Relaxed structures from a DFT study of B on N's site in ScAl7N8 (Cm)

They can include metastable forms and reference structures, such as a clean host or a free molecule. Learned potentials proposed many of the starting structures, and made any amorphous part.

A periodic cell (Al28BN31Sc4, net moment 2 μB), relaxed in HSE06:
64
Lattice="-5.0116 6.3218 5.4805 5.0116 6.3218 -5.4805 -5.0257 6.3218 -5.484" pbc="T T T"
Al 0.056 11.03 -8.177
N -0.63 9.467 -7.396
Al -2.517 9.455 -7.302
Al -2.441 12.642 -7.314
N -0.527 12.642 -7.314
B 2.015 6.324 -5.451
Sc 4.869 6.321 -5.464
Sc 0.011 9.446 -5.473
Al -4.971 9.507 -5.468
N -3.04 9.478 -5.476
N 2.082 9.489 -5.471
Sc -5.005 12.642 -5.492
N -2.94 12.642 -5.489
Al -4.972 15.779 -5.469
N -3.041 15.807 -5.476
Al -2.458 11.056 -4.577
Al -2.458 14.228 -4.578
N -0.646 7.807 -4.495
Al -2.534 7.88 -4.534
N -5.511 8.05 -4.456
N -5.612 10.988 -4.517
N -0.578 11.134 -4.519
N -5.612 14.298 -4.518
N -5.516 17.236 -4.457
Al 2.669 8.043 -4.41
Al -5.017 11.045 -2.755
N -3.1 11.019 -2.787
Al 0.024 11.071 -2.751
Al -5.016 14.239 -2.756
N -3.099 14.263 -2.786
N -3.066 4.726 -2.697
N 1.934 4.725 -2.68
Al 0.015 4.761 -2.746
Al -4.955 7.932 -2.696
N -3.066 7.914 -2.697
Al 0.016 7.879 -2.746
N 1.935 7.915 -2.679
Al -2.526 12.64 -2.03
N -0.637 12.642 -1.974
N -0.611 6.32 -1.93
N -5.641 9.495 -1.915
N -5.632 12.643 -1.89
Al -2.432 3.149 -1.825
N -0.524 3.153 -1.829
Al -2.495 6.32 -1.833
Al -7.529 9.507 -1.821
Al -2.432 9.49 -1.826
N -0.524 9.487 -1.829
Al -7.531 12.642 -1.839
Al -4.99 6.319 0.019
N -3.04 6.32 0.012
Sc -5.002 9.516 0.008
N -2.93 9.472 0.009
N -8.052 12.642 -0.009
Al -5.149 12.641 -0.043
Al -2.465 4.747 0.938
Al -2.464 7.892 0.938
Al -7.546 11.082 0.947
N -5.589 7.827 0.962
N -5.658 11.154 0.985
Al -2.347 10.919 1.069
N -3.089 4.747 2.743
Al -4.988 7.891 2.729
N -3.089 7.894 2.742

A periodic cell (Al28BN31Sc4, charge -2), relaxed in HSE06:
64
Lattice="-5.0116 6.3218 5.4805 5.0116 6.3218 -5.4805 -5.0257 6.3218 -5.484" pbc="T T T"
Al 0.04 11.02 -8.189
N -0.62 9.454 -7.385
Al -2.448 12.643 -7.359
Al -2.509 9.455 -7.307
N -0.532 12.642 -7.324
N -3.112 6.32 -5.48
B 2.101 6.319 -5.472
Sc 0.028 9.408 -5.468
Al -4.981 9.502 -5.457
N -3.049 9.474 -5.483
N 2.084 9.557 -5.471
Sc -4.973 12.641 -5.492
N -2.915 12.642 -5.51
Al -4.981 15.783 -5.455
N -3.049 15.809 -5.482
Al 0.043 6.319 -5.436
Al -2.447 11.049 -4.584
Al -2.447 14.234 -4.584
N -0.69 7.809 -4.467
Al -2.564 7.859 -4.539
Al 2.591 7.988 -4.495
N -5.594 11.008 -4.506
N -0.565 11.118 -4.544
N -5.594 14.275 -4.507
N -5.538 8.081 -4.442
N -5.539 17.206 -4.442
N -3.082 11.023 -2.812
Al 0.047 11.07 -2.768
N -3.082 14.26 -2.811
N -3.08 4.726 -2.689
N 1.925 4.703 -2.671
Al 0.01 4.757 -2.743
Al -4.971 7.942 -2.709
N -3.079 7.914 -2.689
Al 0.01 7.884 -2.743
N 1.926 7.939 -2.672
Al -4.992 11.069 -2.734
Al -4.992 14.216 -2.734
N -0.565 12.642 -2.06
N -0.618 6.321 -1.915
N -5.631 9.508 -1.905
Al -2.476 12.641 -1.94
Al -2.44 3.136 -1.819
N -0.528 3.148 -1.827
Al -2.507 6.32 -1.828
Al -7.52 9.508 -1.825
Al -2.439 9.504 -1.82
N -0.527 9.492 -1.826
Al -7.531 12.641 -1.791
N -5.619 12.642 -1.84
Al -4.991 6.32 0.009
N -3.042 6.321 0.019
N -2.928 9.405 0.009
Sc -4.984 9.554 0.012
Sc -0.362 12.643 -0.005
Al -2.449 4.759 0.943
N -5.576 7.845 0.936
Al -2.45 7.882 0.944
Al -7.576 11.103 0.941
Al -2.421 10.972 0.986
N -5.702 11.152 1.014
N -3.066 4.749 2.743
Al -4.964 7.891 2.712
N -3.066 7.89 2.744

A periodic cell (Al28BN31Sc4, charge -1, net moment 1 μB), relaxed in HSE06:
64
Lattice="-5.0116 6.3218 5.4805 5.0116 6.3218 -5.4805 -5.0257 6.3218 -5.484" pbc="T T T"
Al 0.038 11.026 -8.185
N -0.624 9.458 -7.393
Al -2.51 9.45 -7.295
Al -2.447 12.641 -7.325
N -0.532 12.643 -7.318
Sc 0.017 9.414 -5.472
Al -4.969 9.502 -5.461
N -3.039 9.471 -5.468
N 2.083 9.498 -5.468
Sc -4.995 12.643 -5.49
N -2.932 12.644 -5.496
Al -4.992 15.786 -5.464
N -3.059 15.81 -5.489
Al -2.45 11.056 -4.576
Al -2.455 14.238 -4.591
N -0.662 7.79 -4.484
Al -2.545 7.86 -4.534
Al 2.653 7.993 -4.454
N -5.598 10.993 -4.51
N -0.567 11.118 -4.543
N -5.604 14.29 -4.51
N -5.555 17.233 -4.454
N -5.516 8.058 -4.449
N -3.079 11.04 -2.791
Al 0.044 11.064 -2.774
N -3.088 14.278 -2.819
N -3.084 4.727 -2.689
Al 0.005 4.752 -2.737
Al -4.959 7.937 -2.699
N -3.069 7.919 -2.688
Al 0.017 7.876 -2.748
N 1.937 7.918 -2.686
Al -4.996 11.063 -2.74
Al -5.002 14.222 -2.742
N 1.922 4.708 -2.644
N -0.567 12.639 -2.045
Al -2.469 12.683 -1.988
N -0.617 6.318 -1.923
N -5.635 9.503 -1.914
N -5.631 12.639 -1.857
Al -2.438 3.139 -1.826
N -0.527 3.144 -1.823
Al -2.503 6.321 -1.831
Al -7.524 9.505 -1.831
Al -2.434 9.51 -1.822
N -0.525 9.487 -1.834
Al -7.533 12.639 -1.816
Al -4.989 6.317 0.013
N -3.038 6.32 0.016
Sc -4.996 9.537 0.009
N -2.929 9.465 0.015
N -8.098 12.639 -0.005
Al -5.054 12.602 0.016
B -2.963 12.634 -0.021
Sc -0.249 12.645 -0.016
Al -2.452 4.742 0.939
N -5.582 7.836 0.939
Al -2.455 7.898 0.94
Al -7.575 11.087 0.945
N -5.707 11.13 1.015
Al -2.421 10.981 1.067
N -3.072 4.742 2.736
Al -4.966 7.895 2.708
N -3.072 7.896 2.741

A periodic cell (Al28BN31Sc4, charge +2), relaxed in HSE06:
64
Lattice="-5.0116 6.3218 5.4805 5.0116 6.3218 -5.4805 -5.0257 6.3218 -5.484" pbc="T T T"
Al 0.02 11.039 -8.067
N -0.624 9.441 -7.369
Al -2.402 12.64 -7.278
N -0.511 12.668 -7.285
Al -2.52 15.803 -7.343
Al -2.503 9.408 -7.233
Al -0.659 6.457 -5.585
Sc 0.024 9.487 -5.458
N 2.1 9.465 -5.507
N -2.971 12.658 -5.482
N -3.051 15.766 -5.515
N -3.106 9.49 -5.433
Al -2.448 14.214 -4.571
N -0.728 7.909 -4.484
N -5.579 7.995 -4.505
Al -2.579 7.973 -4.46
Al 2.607 8.003 -4.491
N -5.622 10.975 -4.509
Al -2.489 11.093 -4.543
N -0.608 11.176 -4.517
N -5.618 14.278 -4.518
N -5.268 17.248 -4.471
Al 0.009 7.877 -2.778
N 1.932 7.862 -2.754
Al -5.024 11.049 -2.753
Al -0.037 11.088 -2.753
Al -5.003 14.248 -2.767
N -3.094 14.282 -2.781
N -3.081 4.73 -2.683
Al 0.242 4.813 -2.739
Al -4.994 7.937 -2.695
N -3.108 7.922 -2.672
N -3.112 11.061 -2.704
N 2.111 4.686 -2.592
N -0.592 6.295 -1.999
Al -7.563 12.611 -1.964
N -5.684 12.657 -1.956
Al -2.411 3.17 -1.856
N -0.498 3.223 -1.911
N -5.641 9.503 -1.888
N -0.532 9.475 -1.856
Al -2.606 12.702 -1.91
N -0.702 12.679 -1.924
Al -2.483 6.32 -1.848
Al -2.435 9.493 -1.812
Al 0.012 9.368 -0.051
Al 0.004 3.199 -0.01
N -3.027 6.3 0.002
Sc -0.008 6.303 -0.027
Al -4.979 6.36 0.039
N -2.862 9.447 0.028
Sc -4.932 9.605 0.014
N -7.85 12.604 -0.002
B -3.479 12.263 0.237
N -4.642 11.558 0.799
Al -2.469 4.725 0.925
N -5.573 7.906 0.937
Al -2.469 7.861 0.944
Al -8.16 10.997 0.959
Al -2.21 10.852 1.133
N -3.141 4.714 2.721
Al -5.016 7.916 2.709
N -3.122 7.886 2.751
Sc -5.045 6.366 5.44

A periodic cell (Al28BN31Sc4, charge +4), relaxed in DD-RSH-CAM:
64
Lattice="-5.0116 6.3218 5.4805 5.0116 6.3218 -5.4805 -5.0257 6.3218 -5.484" pbc="T T T"
Al 0.039 11.049 -8.158
N -0.647 9.495 -7.388
Al -2.517 9.495 -7.304
N -0.533 12.645 -7.279
Al -2.429 12.659 -7.283
Al -2.564 15.831 -7.285
Sc -4.916 6.335 -5.48
Al -0.697 6.319 -5.479
Al -4.986 9.519 -5.475
Sc 0.011 9.475 -5.471
N 2.085 9.519 -5.468
N -2.976 12.654 -5.457
Al -4.96 15.808 -5.454
N -3.058 9.505 -5.448
N -3.036 15.797 -5.446
Al -2.447 11.087 -4.649
N -0.623 7.839 -4.484
N -5.552 7.985 -4.5
Al -2.503 7.953 -4.519
N -5.591 10.991 -4.487
N -0.619 11.149 -4.471
Al -2.475 14.211 -4.533
N -5.653 14.37 -4.507
N -5.525 17.326 -4.48
Al 2.715 8.267 -4.327
Al 0.065 7.837 -2.762
N -3.088 4.716 -2.685
Al 0.02 4.777 -2.733
N 1.94 4.779 -2.714
Al -4.993 7.903 -2.695
N -3.098 7.869 -2.74
N 1.954 7.893 -2.713
Al -5.128 11.045 -2.712
Al 0.039 11.076 -2.742
Al -5.024 14.273 -2.728
N -3.099 14.258 -2.713
N -3.103 11.015 -2.41
Al -2.374 12.757 -1.975
N -0.618 6.326 -1.928
Al -2.291 9.28 -1.937
N -5.697 9.469 -1.939
Al -7.522 12.667 -1.932
N -5.614 12.661 -1.87
N -0.559 12.668 -1.914
Al -2.414 3.18 -1.811
N -0.514 3.179 -1.819
Al -2.498 6.292 -1.845
N -0.463 9.452 -1.835
B -3.097 11.019 -0.919
N -2.984 9.749 -0.184
Al -5.004 6.328 0.044
N -3.04 6.367 0.009
Sc -0.015 6.353 0.002
Sc -5.15 9.478 0.003
N -7.807 12.648 -0.019
Al -2.457 4.789 0.932
N -5.608 7.812 1.002
Al -2.458 7.872 0.968
Al -7.535 11.012 1.016
N -5.653 11.126 1.006
Al -2.311 11.003 1.11
N -3.084 4.758 2.733
Al -4.978 7.934 2.742
N -3.09 7.945 2.721

A periodic cell (Al28BN31Sc4, charge +3, net moment 1 μB), relaxed in DD-RSH-CAM:
64
Lattice="-5.0116 6.3218 5.4805 5.0116 6.3218 -5.4805 -5.0257 6.3218 -5.484" pbc="T T T"
Al 0.022 11.05 -8.073
N -0.634 9.456 -7.389
Al -2.406 12.642 -7.275
N -0.521 12.664 -7.285
Al -2.508 9.413 -7.244
Al -0.826 6.441 -5.553
Al -5.017 9.526 -5.486
Sc 0.012 9.483 -5.468
N 2.09 9.467 -5.508
N -2.97 12.655 -5.482
N -3.057 15.764 -5.503
N -3.106 9.49 -5.445
Al -2.486 11.088 -4.56
Al -2.451 14.21 -4.571
N -0.732 7.903 -4.483
N -5.58 7.992 -4.501
N -5.625 10.974 -4.502
N -0.609 11.169 -4.516
N -5.615 14.294 -4.511
N -5.299 17.282 -4.493
Al -2.577 8.009 -4.439
Al 2.633 8.095 -4.433
Al 0.006 7.872 -2.777
Al -0.014 11.065 -2.764
Al -5.004 14.249 -2.757
N -3.087 14.255 -2.759
N -3.089 4.722 -2.68
Al 0.213 4.811 -2.717
Al -4.995 7.931 -2.688
N -3.113 7.922 -2.669
N 1.932 7.87 -2.741
Al -5.024 11.049 -2.747
N -3.108 11.046 -2.717
N 2.091 4.694 -2.626
N -0.599 6.297 -1.99
Al -7.549 12.612 -1.993
Al -2.52 12.66 -2.011
Al -2.409 3.162 -1.853
N -0.499 3.217 -1.902
N -5.647 9.5 -1.894
N -0.529 9.469 -1.855
N -5.669 12.661 -1.919
N -0.663 12.666 -1.94
Al -2.489 6.317 -1.846
Al -7.534 9.49 -1.846
Al -2.426 9.484 -1.816
Sc 0.02 0.072 -0.062
Al 0.019 9.373 -0.057
Al -4.982 6.347 0.037
N -3.028 6.301 0.002
Sc -0.009 6.308 -0.017
N -2.861 9.444 0.024
Sc -4.937 9.565 0.002
N -7.833 12.591 0.012
B -3.608 12.169 0.296
N -4.754 11.542 0.798
Al -2.468 4.731 0.916
N -5.579 7.886 0.945
Al -2.461 7.852 0.935
Al -8.165 10.977 0.974
Al -2.176 10.76 1.151
N -3.126 4.715 2.716
Al -5.003 7.921 2.703
N -3.114 7.885 2.742

A periodic cell (Al28BN31Sc4, charge +2), relaxed in DD-RSH-CAM:
64
Lattice="-5.0116 6.3218 5.4805 5.0116 6.3218 -5.4805 -5.0257 6.3218 -5.484" pbc="T T T"
Al -0.007 11.047 -8.081
N -0.628 9.447 -7.382
Al -2.505 9.422 -7.258
Al -2.407 12.662 -7.276
N -0.521 12.671 -7.287
Al -0.77 6.43 -5.527
N -3.112 9.486 -5.461
Sc 0.03 9.478 -5.467
N 2.103 9.466 -5.497
N -2.962 12.652 -5.479
N -3.061 15.768 -5.485
B 1.539 6.052 -5.237
Al -2.48 11.08 -4.566
Al -2.446 14.206 -4.556
N -0.739 7.913 -4.471
N -5.6 7.997 -4.501
Al 2.558 7.975 -4.459
N -5.621 10.98 -4.502
N -0.598 11.168 -4.523
N -5.602 14.281 -4.505
N -5.321 17.278 -4.492
Al -2.581 8.003 -4.449
Al 0.233 4.848 -2.763
Al 0.015 7.883 -2.767
N -3.1 11.025 -2.754
Al -0.01 11.076 -2.763
Al -4.988 14.241 -2.75
N -3.106 4.719 -2.678
Al -5.009 7.943 -2.699
N -3.121 7.916 -2.677
N 1.931 7.903 -2.689
Al -5.011 11.052 -2.749
N -3.075 14.237 -2.744
N 2.111 4.709 -2.637
N -0.605 6.305 -1.991
Al -7.542 12.617 -1.972
N -0.496 3.236 -1.922
N -5.64 9.513 -1.887
N -0.535 9.479 -1.853
Al -2.542 12.617 -1.934
N -5.66 12.662 -1.907
N -0.653 12.671 -1.949
Al -2.412 3.159 -1.846
Al -2.497 6.314 -1.847
Al -7.529 9.495 -1.834
Al -2.432 9.48 -1.826
Sc -0.013 0.07 -0.055
Al -0.009 3.2 -0.003
N -3.024 6.296 0.005
Sc -0.001 6.304 -0.025
Al -4.977 6.354 0.034
N -2.849 9.416 0.016
Al 0.006 9.377 -0.048
Sc -4.916 9.599 0.003
N -7.831 12.592 0.018
N -4.638 11.565 0.772
Al -2.464 4.717 0.923
Al -2.451 7.847 0.939
N -5.572 7.897 0.937
Al -8.179 10.986 0.976
Al -2.245 10.818 1.085
N -3.12 4.723 2.726
Al -5.003 7.925 2.699
N -3.108 7.885 2.743

A periodic cell (Al28BN31Sc4, charge +1, net moment 3 μB), relaxed in DD-RSH-CAM:
64
Lattice="-5.0116 6.3218 5.4805 5.0116 6.3218 -5.4805 -5.0257 6.3218 -5.484" pbc="T T T"
Al 0.04 11.037 -8.184
N -0.632 9.471 -7.406
Al -2.516 9.453 -7.298
Al -2.436 12.642 -7.319
N -0.528 12.642 -7.312
N -2.965 6.32 -5.482
Al -0.339 6.32 -5.457
B 1.955 6.32 -5.466
Al -4.983 9.504 -5.468
N -3.051 9.476 -5.474
Sc 0.004 9.459 -5.481
N 2.073 9.519 -5.478
Sc -5.011 12.642 -5.49
N -2.946 12.642 -5.498
Al -4.983 15.779 -5.468
N -3.051 15.808 -5.474
Al -2.461 11.059 -4.587
Al -2.461 14.225 -4.587
N -0.655 7.835 -4.474
Al -2.534 7.909 -4.512
N -5.551 8.017 -4.477
N -5.605 10.983 -4.503
N -0.583 11.138 -4.516
N -5.605 14.301 -4.503
N -5.551 17.267 -4.477
Al 2.647 8.123 -4.412
N -3.08 11.033 -2.777
Al 0.039 11.06 -2.759
N -3.08 14.251 -2.777
N -3.081 4.721 -2.698
N 1.94 4.724 -2.696
Al 0.02 4.761 -2.736
Al -4.971 7.925 -2.703
N -3.081 7.92 -2.698
Al 0.02 7.879 -2.736
N 1.94 7.916 -2.696
Al -4.998 11.043 -2.745
Al -4.998 14.241 -2.745
Al -2.432 12.642 -2.092
N -0.586 12.642 -1.974
N -0.616 6.32 -1.933
N -5.644 9.492 -1.925
Al -7.514 12.642 -1.857
Al -2.426 3.152 -1.826
N -0.52 3.157 -1.828
Al -2.502 6.32 -1.837
Al -7.528 9.509 -1.817
Al -2.426 9.488 -1.826
N -0.52 9.483 -1.828
N -5.597 12.642 -1.849
Al -4.991 6.32 0.023
N -3.038 6.32 0.009
N -2.938 9.443 0.003
Sc -5.007 9.503 0
Sc -0.049 12.642 -0.005
Al -2.456 4.763 0.937
Al -2.456 7.877 0.937
N -5.595 7.824 0.965
Al -7.546 11.053 0.969
N -5.667 11.128 1.006
Al -2.364 10.839 1.068
N -3.076 4.748 2.742
Al -4.973 7.902 2.721
N -3.076 7.893 2.742

A periodic cell (Al28BN31Sc4, net moment 2 μB), relaxed in DD-RSH-CAM:
64
Lattice="-5.0116 6.3218 5.4805 5.0116 6.3218 -5.4805 -5.0257 6.3218 -5.484" pbc="T T T"
Al 0.056 11.026 -8.178
N -0.63 9.464 -7.397
Al -2.517 9.453 -7.3
Al -2.436 12.642 -7.321
N -0.523 12.642 -7.314
B 2.001 6.322 -5.451
Sc 4.862 6.321 -5.464
Sc 0.014 9.44 -5.473
Al -4.972 9.508 -5.466
N -3.041 9.477 -5.476
N 2.085 9.494 -5.466
Sc -5.005 12.642 -5.492
N -2.939 12.642 -5.497
Al -4.973 15.776 -5.466
N -3.042 15.807 -5.475
Al -2.456 11.058 -4.583
Al -2.457 14.226 -4.583
N -0.655 7.809 -4.493
Al -2.536 7.881 -4.53
N -5.513 8.054 -4.454
N -5.61 10.988 -4.514
N -0.578 11.133 -4.521
N -5.61 14.296 -4.514
N -5.515 17.231 -4.455
Al 2.672 8.047 -4.41
Al 0.018 4.764 -2.75
Al 0.019 7.876 -2.75
Al -5.014 11.047 -2.754
N -3.096 11.022 -2.793
Al 0.022 11.07 -2.754
Al -5.014 14.237 -2.754
N -3.096 14.261 -2.792
N -3.067 4.723 -2.692
N 1.938 4.72 -2.681
Al -4.955 7.936 -2.697
N -3.067 7.917 -2.692
N 1.939 7.92 -2.68
Al -2.52 12.641 -2.038
N -0.634 12.642 -1.979
N -0.611 6.32 -1.932
N -5.641 9.498 -1.916
N -5.642 12.642 -1.889
Al -2.429 3.145 -1.821
N -0.523 3.157 -1.83
Al -2.496 6.32 -1.834
Al -7.529 9.509 -1.819
Al -2.429 9.495 -1.822
N -0.523 9.484 -1.83
Al -7.534 12.642 -1.841
Al -4.99 6.32 0.022
N -3.039 6.32 0.012
Sc -4.998 9.522 0.008
N -2.927 9.468 0.014
N -8.052 12.642 -0.007
Al -5.169 12.641 -0.04
Al -2.46 4.75 0.94
Al -2.461 7.891 0.94
N -5.589 7.829 0.96
Al -7.547 11.081 0.951
N -5.666 11.152 0.987
Al -2.341 10.914 1.07
N -3.091 4.746 2.742
Al -4.99 7.892 2.726
N -3.092 7.894 2.742

A periodic cell (Al28BN31Sc4, charge -1, net moment 1 μB), relaxed in DD-RSH-CAM:
64
Lattice="-5.0116 6.3218 5.4805 5.0116 6.3218 -5.4805 -5.0257 6.3218 -5.484" pbc="T T T"
Al 0.04 11.021 -8.187
N -0.625 9.458 -7.389
Al -2.512 9.451 -7.29
Al -2.441 12.639 -7.339
N -0.528 12.643 -7.32
B 2.044 6.298 -5.461
Sc 4.766 6.32 -5.476
Sc 0.018 9.421 -5.469
Al -4.963 9.508 -5.458
N -3.034 9.477 -5.462
N 2.083 9.531 -5.473
Sc -4.991 12.643 -5.493
N -2.93 12.646 -5.503
Al -4.989 15.779 -5.461
N -3.057 15.805 -5.495
Al -2.449 11.066 -4.568
Al -2.454 14.237 -4.593
N -0.657 7.789 -4.489
Al -2.54 7.861 -4.533
Al 2.665 8.025 -4.493
N -5.509 8.07 -4.45
N -5.596 10.998 -4.507
N -0.571 11.125 -4.533
N -5.605 14.284 -4.508
N -5.546 17.217 -4.451
Al 0.021 7.873 -2.756
N -3.08 11.053 -2.774
Al 0.035 11.072 -2.765
N -3.092 14.287 -2.82
N -3.084 4.731 -2.692
Al 0.008 4.754 -2.742
Al -4.959 7.942 -2.703
N -3.069 7.921 -2.691
N 1.943 7.918 -2.713
Al -4.998 11.063 -2.74
Al -5.006 14.228 -2.744
N 1.924 4.701 -2.645
N -0.59 12.641 -2.022
Al -2.489 12.708 -1.978
N -0.616 6.319 -1.927
N -5.636 9.504 -1.915
N -5.632 12.639 -1.861
N -0.526 3.148 -1.821
Al -2.436 3.152 -1.825
Al -2.502 6.323 -1.833
Al -7.526 9.502 -1.838
Al -2.431 9.506 -1.816
N -0.523 9.484 -1.836
Al -7.531 12.638 -1.815
Al -4.99 6.319 0.016
N -3.039 6.321 0.015
N -2.928 9.436 0.016
Sc -4.992 9.532 0.009
N -8.093 12.639 -0.003
Al -5.07 12.597 0.007
Al -2.452 4.755 0.94
N -5.584 7.834 0.948
Al -2.455 7.888 0.943
Al -7.574 11.083 0.944
N -5.71 11.125 1.013
Al -2.418 10.952 1.057
N -3.079 4.746 2.739
Al -4.973 7.892 2.718
N -3.077 7.893 2.748

A periodic cell (Al28BN31Sc4, charge -2), relaxed in DD-RSH-CAM:
64
Lattice="-5.0116 6.3218 5.4805 5.0116 6.3218 -5.4805 -5.0257 6.3218 -5.484" pbc="T T T"
Al 0.04 11.019 -8.191
N -0.621 9.455 -7.387
Al -2.446 12.643 -7.356
Al -2.51 9.455 -7.308
N -0.532 12.642 -7.324
N -3.101 6.32 -5.48
B 2.098 6.319 -5.471
Sc 0.028 9.412 -5.469
Al -4.981 9.501 -5.454
N -3.048 9.475 -5.483
N 2.084 9.559 -5.471
Sc -4.975 12.641 -5.491
N -2.916 12.642 -5.508
Al -4.981 15.785 -5.452
N -3.048 15.808 -5.482
Al 0.029 6.319 -5.434
Al -2.447 11.05 -4.583
Al -2.447 14.234 -4.583
N -0.689 7.813 -4.465
Al -2.56 7.861 -4.538
Al 2.594 7.996 -4.491
N -5.595 11.007 -4.507
N -0.566 11.12 -4.542
N -5.595 14.277 -4.508
N -5.538 8.08 -4.443
N -5.539 17.207 -4.443
N -3.083 11.021 -2.812
Al 0.047 11.073 -2.768
N -3.083 14.262 -2.812
N -3.082 4.728 -2.69
N 1.924 4.703 -2.668
Al 0.008 4.758 -2.741
Al -4.971 7.943 -2.711
N -3.081 7.912 -2.69
Al 0.009 7.883 -2.742
N 1.925 7.939 -2.669
Al -4.994 11.065 -2.737
Al -4.994 14.219 -2.738
N -0.565 12.642 -2.059
N -0.62 6.321 -1.915
N -5.632 9.507 -1.907
Al -2.474 12.641 -1.948
Al -2.439 3.138 -1.82
N -0.528 3.147 -1.826
Al -2.508 6.32 -1.829
Al -7.521 9.508 -1.826
Al -2.438 9.502 -1.82
N -0.527 9.493 -1.825
Al -7.528 12.641 -1.794
N -5.619 12.642 -1.845
Al -4.991 6.32 0.01
N -3.041 6.321 0.02
N -2.928 9.403 0.008
Sc -4.984 9.55 0.011
Sc -0.349 12.643 -0.005
Al -2.449 4.759 0.943
N -5.578 7.842 0.938
Al -2.449 7.883 0.944
Al -7.572 11.101 0.942
Al -2.419 10.964 0.99
N -5.701 11.148 1.016
N -3.068 4.749 2.743
Al -4.964 7.889 2.712
N -3.067 7.891 2.743

A periodic cell (Al28BN31Sc4, charge -1, net moment 1 μB), relaxed in DD-RSH-CAM:
64
Lattice="-5.0116 6.3218 5.4805 5.0116 6.3218 -5.4805 -5.0257 6.3218 -5.484" pbc="T T T"
Al 0.038 11.024 -8.186
N -0.625 9.457 -7.394
Al -2.511 9.45 -7.295
Al -2.445 12.64 -7.325
N -0.532 12.643 -7.318
Sc 0.017 9.415 -5.471
Al -4.97 9.502 -5.458
N -3.039 9.471 -5.469
N 2.084 9.5 -5.468
Sc -4.995 12.643 -5.491
N -2.931 12.644 -5.496
Al -4.992 15.786 -5.461
N -3.058 15.809 -5.489
Al -2.449 11.056 -4.577
Al -2.454 14.237 -4.591
N -0.665 7.793 -4.481
Al -2.544 7.862 -4.532
N -5.597 10.993 -4.51
N -0.568 11.12 -4.543
N -5.604 14.29 -4.51
N -5.553 17.231 -4.453
Al 2.657 8.001 -4.45
N -5.516 8.059 -4.448
N -3.08 11.04 -2.794
Al 0.043 11.066 -2.775
N -3.088 14.277 -2.821
N -3.085 4.727 -2.688
Al 0.005 4.753 -2.738
Al -4.96 7.939 -2.701
N -3.072 7.918 -2.687
Al 0.016 7.875 -2.748
N 1.937 7.92 -2.685
Al -4.997 11.062 -2.741
Al -5.002 14.224 -2.743
N 1.923 4.707 -2.644
N -0.566 12.64 -2.046
Al -2.466 12.682 -1.995
N -0.619 6.318 -1.924
N -5.636 9.504 -1.914
N -5.634 12.639 -1.86
Al -2.437 3.139 -1.826
N -0.528 3.144 -1.823
Al -2.504 6.321 -1.831
Al -7.526 9.506 -1.831
Al -2.433 9.51 -1.822
N -0.526 9.487 -1.834
Al -7.533 12.639 -1.819
Al -4.989 6.317 0.014
N -3.037 6.32 0.017
Sc -4.994 9.537 0.009
N -2.928 9.462 0.016
N -8.092 12.639 -0.004
Al -5.068 12.604 0.018
B -2.969 12.633 -0.021
Sc -0.245 12.645 -0.015
Al -2.45 4.743 0.939
N -5.582 7.836 0.939
Al -2.452 7.898 0.941
Al -7.573 11.086 0.947
N -5.709 11.128 1.017
Al -2.415 10.974 1.07
N -3.074 4.742 2.735
Al -4.966 7.893 2.707
N -3.073 7.897 2.74

A periodic cell (Al28BN31Sc4, charge +2), relaxed in DD-RSH-CAM:
64
Lattice="-5.0116 6.3218 5.4805 5.0116 6.3218 -5.4805 -5.0257 6.3218 -5.484" pbc="T T T"
Al 0.023 11.039 -8.073
N -0.626 9.445 -7.374
Al -2.406 12.642 -7.279
N -0.519 12.664 -7.289
Al -2.504 9.41 -7.236
Al -0.67 6.456 -5.583
Al -5.014 9.521 -5.487
Sc 0.025 9.485 -5.458
N 2.102 9.477 -5.506
N -2.963 12.658 -5.48
N -3.056 15.763 -5.512
N -3.101 9.489 -5.435
Al -2.445 14.217 -4.572
N -0.732 7.907 -4.484
N -5.582 8 -4.501
Al -2.577 7.974 -4.46
Al 2.613 8.034 -4.479
N -5.62 10.974 -4.508
Al -2.484 11.091 -4.546
N -0.605 11.177 -4.515
N -5.614 14.281 -4.517
N -5.276 17.247 -4.471
Al 0.006 7.874 -2.78
N 1.931 7.87 -2.754
Al -5.024 11.052 -2.752
Al -0.029 11.081 -2.756
Al -5.001 14.252 -2.767
N -3.089 14.28 -2.781
N -3.083 4.728 -2.683
Al 0.237 4.816 -2.742
Al -4.995 7.937 -2.693
N -3.11 7.921 -2.676
N -3.111 11.06 -2.708
N 2.103 4.685 -2.59
N -0.595 6.297 -1.996
Al -7.558 12.613 -1.957
N -5.685 12.662 -1.953
Al -2.407 3.172 -1.856
N -0.497 3.224 -1.905
Al -7.535 9.49 -1.854
N -5.646 9.504 -1.896
N -0.535 9.472 -1.856
Al -2.594 12.699 -1.926
N -0.694 12.677 -1.936
Al -2.487 6.319 -1.849
Al -2.433 9.49 -1.814
N -3.026 6.303 0.003
Sc -0.002 6.304 -0.026
Al -4.979 6.357 0.035
N -2.854 9.438 0.027
Al 0.011 9.372 -0.05
Sc -4.923 9.595 0.008
N -7.862 12.6 0.006
Sc -0.043 12.686 -0.041
B -3.492 12.246 0.247
N -4.666 11.548 0.793
Al -2.464 4.733 0.923
N -5.571 7.897 0.943
Al -2.46 7.859 0.943
Al -8.174 10.989 0.961
Al -2.215 10.842 1.137
N -3.135 4.721 2.719
Al -5.009 7.921 2.711
N -3.116 7.884 2.75
